Relaxed structures: Pm-3m NdZn(110) on Fm-3m TiC(100)

5 cells of NdZn(110) on 10 of TiC(100), with [1-1-2] along [010]; the film is strained by +4.2% and −4.8% in the plane and −0.1% along its normal. The learned potential PET-MAD placed the film on the substrate, for up to three pairs of terminations. DFT then relaxed up to 6 Å on each side of the interface, with the rest of the substrate held and the rest of the film rigid, and the same atoms of each slab alone.

The interface (60 C, 25 Nd, 60 Ti and 25 Zn atoms), relaxed in r2SCAN+rVV10:
170
Lattice="-6.1178 6.1178 0 -9.1767 -6.1178 0 0 0 38.4" pbc="T T F"
C -9.178 -3.059 7.074
C -6.119 -3.059 7.074
C -12.236 0 7.074
C -9.178 0 7.074
C -6.119 0 7.074
C -3.06 0 7.074
C -0.001 0 7.074
C -9.178 3.059 7.074
C -6.119 3.059 7.074
C -3.06 3.059 7.074
Ti -7.649 -4.588 7.174
Ti -10.708 -1.529 7.174
Ti -7.649 -1.529 7.174
Ti -4.59 -1.529 7.174
Ti -10.708 1.53 7.174
Ti -7.649 1.53 7.174
Ti -4.59 1.53 7.174
Ti -1.531 1.53 7.174
Ti -7.649 4.589 7.174
Ti -4.59 4.589 7.174
C -7.649 -4.589 9.247
C -10.708 -1.53 9.247
C -7.649 -1.53 9.247
C -4.59 -1.53 9.247
C -10.708 1.529 9.247
C -7.649 1.529 9.247
C -4.59 1.529 9.247
C -1.531 1.529 9.247
C -7.649 4.588 9.247
C -4.59 4.588 9.247
Ti -9.178 -3.057 9.264
Ti -6.119 -3.057 9.264
Ti -12.237 0.002 9.264
Ti -9.178 0.002 9.264
Ti -6.119 0.002 9.264
Ti -3.06 0.002 9.264
Ti -0.001 0.002 9.264
Ti -9.178 3.061 9.264
Ti -6.119 3.061 9.264
Ti -3.06 3.061 9.264
Ti -7.648 -4.586 11.408
C -9.177 -3.06 11.4
C -6.118 -3.06 11.4
Ti -10.707 -1.527 11.408
Ti -7.648 -1.527 11.408
Ti -4.589 -1.527 11.408
C -12.236 -0.001 11.4
C -9.177 -0.001 11.4
C -6.118 -0.001 11.4
C -3.059 -0.001 11.4
C 0 -0.001 11.4
Ti -10.707 1.532 11.408
Ti -7.648 1.532 11.408
Ti -4.589 1.532 11.408
Ti -1.531 1.532 11.408
C -9.177 3.058 11.4
C -6.118 3.058 11.4
C -3.059 3.058 11.4
Ti -7.648 4.591 11.408
Ti -4.589 4.591 11.408
C -7.647 -4.59 13.577
Ti -9.178 -3.055 13.554
Ti -6.117 -3.059 13.552
C -10.709 -1.528 13.577
C -7.649 -1.527 13.557
C -4.586 -1.528 13.572
Ti -12.236 0.001 13.556
Ti -9.181 0.002 13.554
Ti -6.119 0.003 13.551
Ti -3.056 0.002 13.554
C -10.708 1.531 13.574
C -7.649 1.533 13.575
C -4.588 1.535 13.577
C -1.532 1.531 13.575
Ti -9.175 3.059 13.553
Ti -6.116 3.061 13.558
Ti -3.061 3.06 13.557
C -7.647 4.59 13.579
C -4.589 4.59 13.579
Ti -6.117 6.117 13.555
Ti -10.707 -4.586 15.689
Ti -7.639 -4.584 15.687
C -9.182 -3.062 15.729
C -6.112 -3.061 15.726
Ti -13.759 -1.531 15.702
Ti -10.717 -1.523 15.697
Ti -7.655 -1.525 15.678
Ti -4.58 -1.53 15.683
C -15.29 -0.003 15.741
C -9.188 0.008 15.74
C -6.114 0.009 15.721
Ti -10.707 1.528 15.694
Ti -7.654 1.539 15.688
Ti -4.582 1.537 15.694
Ti -7.652 4.584 15.697
C -12.235 -3.058 15.751
C -12.239 0.001 15.766
C -3.055 0.001 15.753
C -9.173 3.062 15.751
C -6.117 3.065 15.755
Ti -6.123 -0.005 17.741
Ti -12.226 -3.058 17.812
Ti -9.17 -3.056 17.769
Ti -6.113 -3.043 17.769
C -7.65 -1.528 17.788
Ti -15.273 -0.002 17.761
Ti -12.246 0.017 17.842
Ti -9.188 -0.002 17.795
Ti -3.061 -0.002 17.801
Ti -9.188 3.052 17.82
Ti -6.114 3.069 17.805
C -4.601 -1.522 17.947
C -10.691 -4.584 17.974
C -7.654 -4.571 17.963
C -13.775 -1.515 17.956
C -10.711 -1.532 17.988
C -10.711 1.538 17.981
C -7.645 1.514 17.974
C -4.598 1.53 17.966
C -7.647 4.603 17.983
Zn -7.734 -1.472 19.761
Zn -7.514 -3.978 20.026
Zn -4.13 1.788 19.999
Zn -8.015 4.273 20.013
Zn -4.651 4.506 20.039
Nd -1.125 0.978 20.422
Nd -10.705 -1.869 20.536
Nd -4.804 -1.226 20.49
Nd -7.176 1.438 20.46
Nd -10.668 1.598 20.541
Zn -6.319 4.269 21.956
Nd -7.833 -1.944 22.665
Nd -13.385 0.462 22.763
Nd -3.803 2.861 22.821
Nd -2.754 -0.706 23.005
Zn -5.713 0.461 23.076
Zn -10.06 -4.109 23.201
Zn -5.051 -2.911 23.199
Zn -10.491 -0.38 23.186
Nd -8.377 1.963 23.232
Zn -7.573 -3.528 25.575
Nd -10.326 -2.305 25.575
Zn -13.079 -1.081 25.575
Nd -5.432 -1.081 25.575
Zn -8.185 0.142 25.575
Nd -0.538 0.142 25.575
Nd -10.938 1.366 25.575
Zn -3.291 1.366 25.575
Nd -6.044 2.59 25.575
Zn -8.797 3.813 25.575
Nd -7.876 -1.704 28.119
Nd -2.982 -0.48 28.119
Nd -13.382 0.743 28.119
Nd -8.488 1.967 28.119
Nd -3.593 3.19 28.119
Zn -10.018 -4.14 28.57
Zn -5.124 -2.916 28.57
Zn -10.63 -0.469 28.57
Zn -5.736 0.755 28.57
Zn -6.348 4.425 28.57
Zn -7.575 -3.527 30.63
Zn -13.081 -1.08 30.63
Zn -8.186 0.144 30.63
Zn -3.292 1.367 30.63
Zn -8.798 3.815 30.63
Nd -10.329 -2.301 31.07
Nd -5.435 -1.077 31.07
Nd -0.541 0.146 31.07
Nd -10.941 1.37 31.07
Nd -6.047 2.593 31.07

The strained slab of Pm-3m NdZn(110) alone (25 Nd and 25 Zn atoms), relaxed in r2SCAN+rVV10:
50
Lattice="-6.1178 6.1178 0 -9.1767 -6.1178 0 0 0 24" pbc="T T F"
Nd -10.38 -2.497 6.858
Nd -5.486 -1.274 6.858
Nd -0.592 -0.05 6.858
Nd -10.992 1.174 6.858
Nd -6.098 2.397 6.858
Zn -7.628 -3.721 7.04
Zn -13.134 -1.274 7.04
Zn -8.239 -0.051 7.04
Zn -3.345 1.173 7.04
Zn -8.851 3.62 7.04
Zn -10.073 -4.333 9.295
Zn -5.178 -3.109 9.295
Zn -10.684 -0.662 9.295
Zn -5.79 0.562 9.295
Zn -6.402 4.232 9.295
Nd -7.932 -1.887 9.474
Nd -3.038 -0.663 9.474
Nd -13.438 0.56 9.474
Nd -8.544 1.784 9.474
Nd -3.649 3.008 9.474
Zn -7.627 -3.72 11.988
Nd -10.38 -2.496 11.988
Zn -13.133 -1.273 11.988
Nd -5.486 -1.273 11.988
Zn -8.239 -0.049 11.988
Nd -0.592 -0.049 11.988
Nd -10.992 1.174 11.988
Zn -3.345 1.174 11.988
Nd -6.098 2.398 11.988
Zn -8.851 3.621 11.988
Nd -7.93 -1.896 14.533
Nd -3.035 -0.672 14.533
Nd -13.436 0.551 14.533
Nd -8.541 1.775 14.533
Nd -3.647 2.999 14.533
Zn -10.072 -4.332 14.984
Zn -5.178 -3.108 14.984
Zn -10.684 -0.661 14.984
Zn -5.79 0.563 14.984
Zn -6.401 4.233 14.984
Zn -7.628 -3.719 17.044
Zn -13.134 -1.271 17.044
Zn -8.24 -0.048 17.044
Zn -3.346 1.176 17.044
Zn -8.852 3.623 17.044
Nd -10.383 -2.493 17.483
Nd -5.489 -1.269 17.483
Nd -0.595 -0.046 17.483
Nd -10.995 1.178 17.483
Nd -6.101 2.401 17.483
